Relaxed structures from a DFT study of an O vacancy in amorphous InGaZnO4 of low density (4.75 g/cm³)

They can include metastable forms and reference structures, such as a clean host or a free molecule. Learned potentials proposed many of the starting structures, and made any amorphous part.

A periodic cell (Ga24In24O95Zn24, charge +2), relaxed in r2SCAN:
167
Lattice="13.7055 0 0 0 13.7055 0 0 0 13.7055" pbc="T T T"
O 2.196 12.723 0.002
In 7.047 1.528 0.079
Zn 1.137 10.962 0.137
Zn 12.123 11.393 0.066
O 7.543 8.216 0.164
O 13.125 0.949 0.325
Ga 7.592 6.382 0.369
Ga 3.147 8.387 0.532
O 4.861 7.911 0.672
O 10.346 11.48 0.716
Ga 10.35 7.45 0.806
In 4.02 11.564 0.805
O 11.773 6.246 0.929
O 8.603 0.471 0.957
Zn 3.779 1.985 1.025
In 10.327 4.364 1.001
O 6.263 5.228 0.977
O 5.851 10.608 1.003
O 9.16 6.072 1.207
In 0.038 6.866 1.155
O 2.526 10.07 1.167
O 5.603 2.318 1.283
In 1.017 0.101 1.439
O 13.536 11.956 1.419
Ga 6.413 8.911 1.518
Zn 12.133 1.756 1.672
O 2.099 7.475 1.819
O 8.72 3.101 1.858
Zn 4.968 6.401 1.929
O 2.314 1.597 2.141
Zn 6.792 3.722 2.127
O 11.726 3.509 2.207
O 10.504 8.624 2.158
O 13.383 8.608 2.277
In 9.716 10.545 2.38
Ga 9.159 1.425 2.513
O 0.623 5.401 2.558
O 7.794 9.792 2.562
Zn 1.491 9.157 2.717
O 3.933 12.344 2.715
O 10.85 0.783 2.819
O 6.137 7.652 2.927
O 3.759 5.558 3.155
Ga 2.093 6.197 3.318
Ga 11.924 8.688 3.377
O 13.373 1.692 3.47
In 13.335 3.868 3.498
In 13.321 11.689 3.492
O 1.256 13.191 3.526
O 11.571 10.532 3.68
Ga 2.563 11.871 3.86
O 6.4 3.976 3.956
O 1.333 10.518 4.012
O 8.396 1.189 4.196
In 1.778 1.477 4.158
Ga 7.433 10.416 4.204
O 9.026 11.492 4.2
Zn 5.069 12.911 4.201
Ga 11.924 0.884 4.36
Zn 4.892 4.906 4.563
Ga 5.546 7.989 4.615
O 3.935 8.874 4.571
O 1.39 3.49 4.678
O 5.723 0.902 4.9
O 1.362 6.998 4.887
O 6.492 11.831 4.91
O 12.304 12.88 4.861
O 12.261 4.767 5.029
O 11.883 7.96 4.99
Zn 10.767 11.709 5.116
In 7.207 2.649 5.217
In 8.041 13.184 5.314
O 6.862 9.104 5.367
O 3.391 12.475 5.352
O 5.433 6.523 5.728
In 13.093 6.558 5.68
O 11.432 1.776 5.878
In 10.742 3.762 5.942
In 2.543 8.443 5.947
O 2.871 1.716 6.072
O 3.845 4.417 6.168
Ga 4.685 1.242 6.345
Ga 2.268 3.525 6.292
O 8.748 3.455 6.404
O 9.838 12.71 6.51
Zn 6.227 10.1 6.793
O 5.949 2.512 7.045
Ga 3.143 11.679 6.979
Ga 4.411 5.913 7.102
O 2.073 10.077 7.077
Zn 10.87 0.528 7.297
O 7.318 13.492 7.353
O 2.983 7.032 7.485
O 4.805 11.102 7.503
O 4.504 0.045 7.715
O 10.788 4.831 7.736
O 1.358 4.079 7.773
O 13.251 6.49 7.786
Zn 8.819 12.158 8.044
Zn 7.612 1.503 8.164
O 7.311 10.907 8.165
O 2.02 12.464 8.243
Ga 5.919 12.456 8.151
O 9.552 1.564 8.351
Zn 9.378 3.617 8.359
In 1.439 6.038 8.489
Ga 5.388 3.306 8.647
In 2.763 0.704 8.732
O 5.049 5.133 8.67
O 0.795 1.316 8.833
Ga 11.939 5.648 8.889
Zn 0.204 3.051 9.022
O 11.668 13.475 9.014
In 1.563 10.514 9.092
O 3.911 2.455 9.345
Zn 13.641 13.445 9.523
O 6.862 2.638 9.598
O 12.736 4.262 9.862
O 13.434 11.427 9.917
O 9.216 11.824 9.882
Zn 10.306 0.949 10.039
Zn 7.878 10.318 9.971
O 5.986 12.734 9.978
O 3.373 10.602 10.059
O 0.757 8.844 10.195
In 11.238 11.764 10.184
O 9.495 3.683 10.252
O 11.424 6.734 10.319
O 2.207 6.081 10.361
O 8.703 8.544 10.38
In 4.228 5.737 10.55
O 11.445 9.73 10.708
O 3.237 0.145 10.774
Zn 4.24 12.19 10.762
O 5.171 7.496 10.873
Ga 10.395 8.22 10.9
Ga 8.129 2.768 10.999
O 8.604 0.899 11.149
Zn 11.278 3.505 11.051
Ga 13.255 9.882 11.074
Ga 7.102 13.496 11.184
O 11.562 1.64 11.322
O 6.47 9.838 11.318
In 4.348 2.04 11.381
In 4.305 9.345 11.361
O 0.448 0.082 11.511
Zn 1.414 7.479 11.493
In 7.147 7.869 11.627
O 4.722 4.097 11.681
O 5.902 0.852 12.166
O 11.394 12.724 12.245
Ga 2.115 0.23 12.251
Ga 12.584 0.551 12.314
O 7.44 5.959 12.272
In 11.966 6.12 12.352
O 2.741 8.479 12.478
O 4.478 11.31 12.495
O 7.703 12.329 12.482
O 7.627 3.174 12.688
O 10.548 7.724 12.695
O 11.114 4.309 12.777
Zn 6.211 4.511 12.764
O 0.16 6.791 12.78
O 13.406 10.315 12.828
Zn 6.456 10.947 12.921
O 2.983 1.715 12.963
In 9.497 12.923 13.226

A periodic cell (Ga24In24O95Zn24, charge +2), relaxed in HSE06:
167
Lattice="13.7055 0 0 0 13.7055 0 0 0 13.7055" pbc="T T T"
In 7.031 1.526 0.06
Zn 1.132 11.004 0.114
Zn 12.113 11.399 0.078
O 7.524 8.218 0.166
O 13.12 0.954 0.337
Ga 7.593 6.392 0.376
Ga 3.139 8.377 0.527
O 4.852 7.934 0.714
O 10.336 11.474 0.749
Ga 10.364 7.459 0.812
In 4.023 11.538 0.81
O 8.59 0.489 0.943
O 11.78 6.26 0.93
Zn 3.762 2.016 1.005
In 10.333 4.38 1.003
O 6.269 5.241 0.986
O 5.859 10.617 1.009
O 2.511 10.068 1.124
O 9.172 6.082 1.191
In 0.043 6.848 1.157
O 5.598 2.325 1.253
In 1.018 0.113 1.427
O 13.533 11.977 1.42
Ga 6.415 8.92 1.531
Zn 12.142 1.783 1.686
O 2.089 7.486 1.822
O 8.733 3.112 1.856
Zn 4.979 6.416 1.947
O 2.299 1.613 2.121
Zn 6.796 3.72 2.121
O 11.744 3.546 2.191
O 10.501 8.62 2.176
O 13.366 8.576 2.279
In 9.717 10.53 2.406
Ga 9.147 1.435 2.509
O 0.633 5.402 2.559
O 7.795 9.805 2.572
Zn 1.451 9.188 2.673
O 3.918 12.345 2.698
O 10.843 0.823 2.822
O 6.149 7.665 2.946
O 3.756 5.585 3.173
Ga 2.088 6.214 3.325
Ga 11.925 8.691 3.39
O 13.357 1.73 3.483
In 13.317 3.901 3.509
In 13.313 11.72 3.483
O 1.248 13.229 3.515
O 11.592 10.537 3.676
Ga 2.545 11.907 3.846
O 6.393 3.946 3.953
O 1.318 10.555 3.964
In 1.762 1.518 4.124
O 8.381 1.175 4.19
Ga 7.45 10.397 4.227
O 9.046 11.459 4.227
Zn 5.074 12.885 4.196
Ga 11.914 0.908 4.362
Zn 4.9 4.901 4.561
Ga 5.578 7.971 4.644
O 3.973 8.852 4.648
O 1.367 3.508 4.676
O 12.293 12.899 4.841
O 5.721 0.885 4.89
O 1.35 7.003 4.9
O 6.518 11.831 4.887
O 12.243 4.793 5.035
O 11.889 7.977 5.008
Zn 10.783 11.702 5.133
In 7.209 2.643 5.217
O 3.392 12.442 5.344
In 8.047 13.174 5.309
O 6.886 9.094 5.393
O 5.475 6.497 5.746
In 13.081 6.573 5.697
O 11.426 1.799 5.878
O 2.879 1.727 5.999
In 10.735 3.78 5.952
In 2.551 8.415 5.967
O 3.84 4.421 6.158
Ga 4.676 1.235 6.32
Ga 2.274 3.522 6.27
O 8.748 3.462 6.383
O 9.834 12.715 6.511
Zn 6.235 10.06 6.836
O 5.935 2.505 7.022
Ga 3.143 11.643 6.965
Ga 4.43 5.896 7.101
O 2.073 10.047 7.085
Zn 10.858 0.54 7.298
O 7.318 13.479 7.347
O 2.994 7.002 7.481
O 4.814 11.105 7.488
O 4.5 0.055 7.703
O 10.781 4.853 7.735
O 1.378 4.062 7.763
O 13.271 6.466 7.791
Zn 8.818 12.133 8.039
Ga 5.913 12.458 8.145
Zn 7.625 1.485 8.162
O 7.307 10.897 8.181
O 2.047 12.434 8.241
O 9.56 1.589 8.346
Zn 9.37 3.643 8.365
In 1.458 6.007 8.474
Ga 5.388 3.286 8.633
O 5.038 5.109 8.671
In 2.78 0.664 8.756
O 0.828 1.296 8.842
Ga 11.947 5.639 8.895
Zn 0.228 3.038 9.011
O 11.657 13.473 9.033
In 1.573 10.505 9.096
O 3.931 2.423 9.355
Zn 13.626 13.452 9.532
O 6.881 2.662 9.559
O 12.731 4.235 9.842
O 13.436 11.426 9.911
O 9.239 11.791 9.869
Zn 10.296 0.958 10.042
Zn 7.894 10.293 9.971
O 5.973 12.734 9.973
O 3.377 10.576 10.066
O 0.767 8.86 10.215
In 11.242 11.762 10.194
O 9.494 3.684 10.26
O 2.219 6.073 10.338
O 11.439 6.727 10.329
O 8.712 8.518 10.39
In 4.232 5.734 10.542
O 11.452 9.729 10.698
O 3.229 0.127 10.789
Zn 4.235 12.171 10.778
O 5.185 7.482 10.851
Ga 10.409 8.215 10.901
Ga 8.119 2.769 10.98
O 8.566 0.904 11.1
Zn 11.277 3.508 11.07
Ga 13.255 9.894 11.071
Ga 7.083 13.498 11.18
O 11.536 1.639 11.348
In 4.316 9.323 11.35
O 6.473 9.815 11.326
In 4.338 2.053 11.386
O 0.425 0.097 11.526
Zn 1.418 7.462 11.489
In 7.149 7.855 11.619
O 4.714 4.107 11.683
Ga 2.096 0.248 12.246
O 5.886 0.857 12.158
Ga 12.562 0.556 12.332
O 7.436 5.966 12.285
O 11.362 12.731 12.269
In 11.971 6.134 12.365
O 2.786 8.417 12.465
O 4.471 11.28 12.507
O 7.696 12.342 12.482
O 7.599 3.158 12.665
O 10.571 7.742 12.702
O 11.122 4.335 12.787
Zn 6.208 4.518 12.772
O 0.166 6.775 12.79
O 13.398 10.338 12.82
O 2.964 1.739 12.939
Zn 6.456 10.939 12.918
In 9.476 12.893 13.264
O 2.194 12.748 13.704

A periodic cell (Ga24In24O95Zn24), relaxed in r2SCAN:
167
Lattice="13.7055 0 0 0 13.7055 0 0 0 13.7055" pbc="T T T"
Zn 12.087 11.571 0.114
O 2.298 12.848 0.115
O 7.476 8.061 0.178
Zn 1.149 11.052 0.219
O 13.34 1.278 0.253
Ga 7.547 6.218 0.362
Ga 3.135 8.415 0.444
O 4.829 7.816 0.646
O 10.247 11.355 0.625
O 5.688 10.462 0.661
In 4.089 11.762 0.819
O 8.25 0.153 0.921
O 6.192 5.067 0.887
Ga 10.28 7.428 0.959
O 2.649 10.146 1.008
Zn 3.763 2.018 1.149
O 11.699 6.213 1.077
O 5.622 1.99 1.167
In 10.275 4.335 1.201
In 13.682 6.854 1.229
O 9.082 6.025 1.284
Ga 6.308 8.872 1.448
O 13.55 12.125 1.432
In 0.982 0.262 1.548
O 2.031 7.377 1.516
Zn 12.218 2.019 1.551
O 8.678 2.966 1.632
Zn 6.736 3.445 1.914
Zn 4.97 6.326 1.897
Ga 8.997 1.247 2.266
O 2.355 1.663 2.283
O 10.394 8.571 2.334
In 9.678 10.523 2.33
O 13.367 8.571 2.413
O 7.649 9.901 2.435
O 10.793 0.832 2.462
O 11.653 3.575 2.479
O 3.73 5.236 2.848
O 4.001 12.215 2.818
O 0.528 5.544 2.852
O 5.968 7.722 2.959
Zn 1.511 8.916 2.993
Ga 2.238 6.215 3.115
O 13.382 1.618 3.217
Ga 11.89 8.7 3.476
In 13.368 11.716 3.476
O 11.608 10.565 3.637
O 1.325 13.218 3.636
O 6.306 3.832 3.726
O 8.203 0.996 3.921
In 13.094 4.082 3.852
Ga 11.835 0.916 4.02
O 1.341 10.554 3.974
Ga 2.592 11.879 3.963
In 1.633 1.536 4.236
O 2.431 7.686 4.167
Ga 7.495 10.317 4.187
O 9.056 11.402 4.182
Zn 5.106 12.866 4.253
Zn 4.797 4.754 4.403
O 12.245 12.966 4.712
O 5.473 0.939 4.768
Ga 5.743 7.907 4.765
O 1.023 3.403 4.911
O 6.511 11.726 4.94
In 7.04 2.483 5.024
O 11.619 8.053 5.096
Zn 10.81 11.682 5.087
In 8.107 13.121 5.238
O 7.096 9.069 5.437
O 11.963 4.821 5.459
O 4.466 9.065 5.487
O 3.495 12.331 5.472
O 11.507 1.843 5.55
O 5.553 6.274 5.561
O 3.524 4.612 5.935
O 2.708 1.787 6.134
In 12.619 6.713 6.151
In 2.634 8.376 6.185
Ga 4.523 1.345 6.258
O 8.575 2.868 6.326
Zn 5.734 10.235 6.34
In 10.568 3.539 6.431
Ga 2.084 3.603 6.402
O 9.92 12.869 6.377
O 0.895 7.26 6.47
O 5.647 2.745 6.725
Zn 11.349 0.548 6.966
Ga 4.495 5.803 6.982
Ga 3.345 11.766 7.205
O 7.363 13.664 7.156
O 2.436 10.103 7.437
O 4.495 0.158 7.662
O 5.109 11.302 7.745
Zn 8.41 1.506 7.828
O 3.336 6.982 7.775
O 1.247 4.194 7.904
O 10.253 4.958 8.047
O 10.356 2.113 8.136
Zn 9.202 12.297 8.072
O 12.801 6.484 8.2
Ga 6.053 12.827 8.21
In 1.242 6.297 8.281
O 2.19 12.571 8.443
Ga 5.631 3.236 8.481
O 5.227 5.051 8.527
O 12.062 13.429 8.553
In 11.61 11.187 8.756
In 2.873 0.84 8.855
O 7.72 11.558 9.024
O 0.94 1.49 9.112
Zn 9.262 3.719 9.057
O 7.293 2.696 9.198
Zn 0.137 3.183 9.21
Ga 11.6 5.565 9.174
O 4.133 2.54 9.324
O 9.119 0.085 9.432
In 1.751 10.669 9.357
Zn 0.047 13.528 9.598
Zn 10.861 0.901 9.663
O 13.491 11.456 9.814
O 12.442 4.162 10.045
O 6.048 13.315 10.022
In 4.01 5.892 10.069
O 1.976 6.212 10.197
Zn 7.858 10.204 10.29
O 0.827 9.052 10.394
Ga 7.822 13.015 10.508
O 11.081 6.611 10.612
O 5.208 7.48 10.603
O 11.441 9.712 10.634
O 8.639 8.532 10.655
O 3.444 11.006 10.675
O 3.38 0.398 10.921
O 9.29 3.277 10.895
O 11.973 1.559 11.043
Ga 7.745 2.353 11.023
Ga 10.389 8.289 11.116
Ga 13.178 10.069 11.134
Zn 4.581 12.553 11.054
In 4.258 9.213 11.172
In 4.133 2.49 11.411
Zn 11.197 3.26 11.366
Zn 1.288 7.471 11.521
O 6.254 9.817 11.48
O 4.269 4.552 11.633
O 0.573 13.636 11.612
In 6.997 7.777 11.727
O 8.044 0.694 11.882
O 8.212 11.755 11.886
O 6.219 2.606 12.085
O 7.367 5.803 12.259
Ga 2.192 0.337 12.35
Ga 12.723 0.576 12.366
O 2.815 8.358 12.364
In 11.858 6.044 12.504
Zn 5.876 4.602 12.63
O 11.42 13.033 12.655
O 0.043 6.778 12.83
O 10.556 7.79 12.9
O 13.386 10.494 12.881
Zn 6.626 11.158 12.879
O 11.193 4.155 13.04
O 5.334 12.812 12.991
O 2.969 1.892 13.052
In 9.446 12.922 13.187
In 6.559 0.832 13.473

A periodic cell (Ga24In24O95Zn24), relaxed in HSE06:
167
Lattice="13.7055 0 0 0 13.7055 0 0 0 13.7055" pbc="T T T"
Zn 12.078 11.582 0.121
O 2.297 12.91 0.115
O 13.335 1.295 0.242
O 7.453 8.055 0.175
Zn 1.151 11.122 0.173
Ga 7.562 6.223 0.361
Ga 3.13 8.446 0.446
O 4.818 7.867 0.698
O 5.73 10.505 0.72
O 10.237 11.371 0.655
In 4.108 11.785 0.813
O 8.253 0.187 0.898
O 6.206 5.08 0.885
O 2.685 10.209 0.859
Ga 10.306 7.426 0.97
Zn 3.738 2.05 1.109
O 5.606 2.001 1.121
O 11.718 6.215 1.087
In 10.278 4.335 1.217
In 13.695 6.854 1.234
O 9.102 6.028 1.269
O 13.548 12.146 1.43
In 0.964 0.283 1.544
Ga 6.317 8.885 1.466
Zn 12.227 2.037 1.559
O 2.021 7.448 1.556
O 8.686 2.981 1.653
Zn 6.726 3.443 1.905
Zn 4.997 6.349 1.897
Ga 8.99 1.256 2.269
O 2.345 1.675 2.262
O 10.39 8.567 2.347
In 9.683 10.516 2.342
O 10.784 0.871 2.47
O 11.678 3.608 2.486
O 13.331 8.506 2.474
O 7.678 9.878 2.46
O 3.745 5.266 2.843
O 0.559 5.539 2.826
O 3.994 12.224 2.806
O 5.993 7.725 2.983
Ga 2.254 6.229 3.11
Zn 1.43 8.87 3.106
O 13.38 1.568 3.183
Ga 11.857 8.698 3.517
In 13.358 11.747 3.463
O 11.621 10.567 3.637
O 1.326 13.235 3.633
O 6.293 3.791 3.724
O 8.194 0.972 3.918
In 13.073 4.169 3.866
O 1.325 10.582 3.925
Ga 2.582 11.898 3.943
Ga 11.833 0.928 4.018
In 1.611 1.562 4.194
O 2.392 7.651 4.229
Ga 7.517 10.291 4.206
O 9.069 11.381 4.196
Zn 5.107 12.838 4.258
Zn 4.804 4.748 4.395
O 12.231 12.971 4.702
O 5.483 0.914 4.778
Ga 5.774 7.879 4.79
O 0.968 3.403 4.896
O 6.528 11.705 4.929
In 7.037 2.462 5.021
O 11.594 8.081 5.149
Zn 10.818 11.67 5.104
In 8.107 13.102 5.23
O 11.512 1.864 5.543
O 11.942 4.868 5.472
O 4.484 9.005 5.53
O 7.114 9.053 5.458
O 3.49 12.285 5.462
O 5.576 6.243 5.574
O 3.508 4.613 5.916
O 2.703 1.812 6.05
Ga 4.502 1.36 6.23
In 12.588 6.753 6.209
In 2.644 8.349 6.228
O 8.574 2.868 6.303
Zn 5.739 10.21 6.349
In 10.557 3.546 6.425
Ga 2.064 3.606 6.361
O 9.907 12.869 6.375
O 0.859 7.311 6.529
O 5.633 2.745 6.714
Zn 11.339 0.555 6.954
Ga 4.495 5.777 6.975
O 7.356 13.649 7.142
Ga 3.334 11.739 7.194
O 2.438 10.084 7.453
O 4.475 0.19 7.645
O 5.11 11.321 7.718
Zn 8.405 1.497 7.811
O 3.33 6.948 7.763
O 1.239 4.19 7.872
O 10.341 2.114 8.115
O 10.256 4.95 8.052
Zn 9.2 12.296 8.074
O 12.798 6.464 8.23
Ga 6.02 12.859 8.181
In 1.238 6.275 8.281
Ga 5.62 3.222 8.472
O 5.207 5.032 8.527
O 2.22 12.548 8.454
O 12.063 13.431 8.542
In 11.665 11.163 8.693
In 2.886 0.814 8.886
Zn 9.232 3.721 9.043
O 0.963 1.478 9.096
O 7.761 11.53 9.054
O 7.285 2.694 9.181
Zn 0.153 3.173 9.191
Ga 11.597 5.538 9.194
O 4.139 2.519 9.334
O 9.101 0.091 9.423
In 1.772 10.654 9.372
Zn 10.851 0.898 9.645
Zn 0.042 13.528 9.588
O 13.511 11.438 9.793
O 12.442 4.13 10.036
O 6.042 13.28 9.997
In 4.024 5.903 10.07
O 1.994 6.205 10.178
Zn 7.885 10.186 10.323
O 0.853 9.063 10.432
Ga 7.816 12.994 10.492
O 11.092 6.579 10.641
O 5.231 7.483 10.578
O 11.461 9.675 10.61
O 8.659 8.506 10.675
O 3.467 10.969 10.671
O 3.381 0.395 10.938
O 9.271 3.278 10.882
Ga 7.737 2.34 11.004
O 11.922 1.55 11.059
Ga 10.412 8.266 11.122
Ga 13.178 10.071 11.125
Zn 4.575 12.545 11.057
In 4.277 9.193 11.188
In 4.133 2.516 11.405
Zn 11.176 3.264 11.377
Zn 1.308 7.449 11.526
O 6.264 9.792 11.508
O 4.286 4.568 11.623
O 0.556 13.666 11.605
In 7.01 7.763 11.719
O 8.01 0.686 11.86
O 8.212 11.765 11.901
O 6.213 2.608 12.063
Ga 2.171 0.377 12.345
O 7.378 5.807 12.262
Ga 12.705 0.587 12.368
O 2.874 8.272 12.361
In 11.87 6.039 12.531
Zn 5.893 4.599 12.625
O 11.402 13.054 12.69
O 0.056 6.754 12.848
O 10.59 7.795 12.914
O 13.377 10.527 12.864
Zn 6.633 11.143 12.897
O 2.941 1.946 13.012
O 5.337 12.813 12.993
O 11.181 4.166 13.054
In 9.438 12.915 13.198
In 6.554 0.834 13.456

A periodic cell (Ga24In24O95Zn24), relaxed in r2SCAN:
167
Lattice="13.7055 0 0 0 13.7055 0 0 0 13.7055" pbc="T T T"
Zn 12.049 11.398 0.019
In 6.907 1.436 0.097
O 7.497 8.218 0.194
Zn 1.047 10.871 0.241
O 13.093 1.025 0.345
Ga 7.584 6.385 0.4
Ga 3.106 8.27 0.409
O 10.294 11.587 0.697
Ga 10.306 7.528 0.842
O 4.844 7.951 0.756
In 3.944 11.438 0.806
O 8.565 0.534 0.959
Zn 3.71 2.055 0.968
O 6.264 5.226 0.997
O 11.744 6.338 0.971
O 5.845 10.631 1.036
In 10.342 4.449 1.155
In 0.032 6.887 1.151
O 2.457 9.919 1.161
O 5.529 2.32 1.289
O 9.141 6.145 1.293
O 2.126 7.017 1.294
In 1.015 0.134 1.36
O 13.472 12.018 1.359
Ga 6.39 8.931 1.582
Zn 12.243 1.948 1.742
O 8.746 3.19 1.954
Zn 4.994 6.421 1.985
O 2.235 1.695 2.064
Zn 6.758 3.691 2.119
O 10.557 8.753 2.113
O 13.451 8.685 2.234
O 11.833 3.695 2.301
In 9.674 10.633 2.348
Ga 9.149 1.473 2.524
O 7.812 9.77 2.597
O 3.824 12.247 2.709
O 10.88 0.944 2.794
O 0.541 5.724 2.908
Zn 1.527 9.14 2.883
O 6.091 7.699 3.033
O 3.819 5.342 3.05
Ga 2.285 6.312 3.083
Ga 11.983 8.791 3.34
In 13.192 11.848 3.433
O 1.166 13.356 3.47
O 13.335 1.883 3.594
In 13.326 4.079 3.734
O 11.506 10.625 3.663
Ga 2.392 11.994 3.838
O 2.532 7.919 3.937
O 6.377 3.765 3.971
O 1.145 10.693 3.951
In 1.768 1.613 4.101
O 8.951 11.668 4.104
O 8.42 1.268 4.229
Ga 7.587 10.327 4.309
Zn 4.982 12.577 4.267
Ga 11.862 1.05 4.401
Zn 4.901 4.801 4.542
O 1.439 3.577 4.725
O 12.215 13.018 4.842
O 5.775 0.532 4.868
Ga 6.003 7.863 4.855
O 11.849 8.029 4.93
O 6.448 11.584 5.023
Zn 10.661 11.86 5.056
In 7.782 3.102 5.225
O 12.154 4.86 5.247
O 3.272 12.429 5.35
In 7.76 13.273 5.255
O 7.373 8.974 5.496
O 5.812 6.235 5.705
O 4.706 8.919 5.654
O 3.021 1.78 5.94
O 11.311 1.879 5.94
In 10.48 3.872 5.898
In 12.927 6.7 5.931
In 2.767 8.291 6.025
Ga 4.84 1.255 6.227
O 3.942 4.437 6.226
O 1.248 6.817 6.175
Ga 2.354 3.568 6.316
O 9.742 12.753 6.492
Zn 6.011 10.002 6.687
O 6.178 2.521 6.947
Ga 3.033 11.585 6.948
Ga 4.7 5.889 7.125
O 2.04 9.985 7.058
Zn 10.8 0.52 7.269
O 7.292 13.429 7.383
O 4.697 11.18 7.534
O 4.582 0.196 7.715
O 3.439 7.045 7.729
O 1.407 4.072 7.79
O 10.553 4.883 7.78
Zn 8.723 12.001 7.922
O 13.055 6.478 8.028
O 7.191 10.811 8.104
Ga 5.859 12.438 8.135
Zn 7.569 1.432 8.156
In 1.485 6.166 8.181
O 1.955 12.46 8.209
O 9.501 1.645 8.346
Ga 5.457 3.223 8.582
In 2.774 0.698 8.653
Zn 9.746 3.509 8.713
O 5.304 5.051 8.688
O 0.805 1.319 8.85
Zn 0.208 3.092 8.961
Ga 11.818 5.583 8.991
In 1.506 10.476 9.047
O 11.608 13.505 9.008
O 3.919 2.48 9.28
Zn 13.631 13.443 9.51
O 6.829 2.484 9.649
O 12.504 4.051 9.813
O 9.172 11.746 9.788
Zn 7.784 10.246 9.881
O 13.364 11.427 9.891
O 3.297 10.599 10.05
O 5.945 12.653 9.979
Zn 10.265 0.887 10.064
In 11.185 11.73 10.127
O 2.116 6.064 10.175
O 0.705 8.854 10.183
In 4.14 5.718 10.362
O 11.238 6.634 10.417
O 8.637 8.507 10.37
O 9.472 3.599 10.538
O 3.216 0.139 10.725
O 11.403 9.692 10.691
Zn 4.184 12.159 10.763
O 5.151 7.42 10.867
Ga 10.322 8.209 10.92
Ga 8.039 2.663 11.079
Ga 13.213 9.876 11.073
O 8.58 0.796 11.2
Ga 7.031 13.424 11.188
In 4.321 2.069 11.322
Zn 11.295 3.429 11.281
In 4.276 9.294 11.259
O 6.426 9.799 11.307
O 11.452 1.557 11.432
Zn 1.366 7.394 11.401
O 0.416 0.063 11.526
O 4.657 4.135 11.636
In 7.097 7.829 11.637
O 5.823 0.803 12.138
Ga 2.112 0.191 12.214
O 11.354 12.687 12.204
O 7.457 5.937 12.313
Ga 12.561 0.501 12.358
In 11.875 6.152 12.416
O 2.734 8.416 12.353
O 4.433 11.247 12.491
O 7.636 12.315 12.532
O 7.459 3.106 12.726
Zn 6.134 4.551 12.743
O 0.067 6.834 12.723
O 10.451 7.764 12.729
O 13.346 10.318 12.824
O 2.952 1.706 12.906
O 11.158 4.303 12.945
Zn 6.403 10.893 12.921
In 9.449 13.011 13.171
O 2.172 12.685 13.688
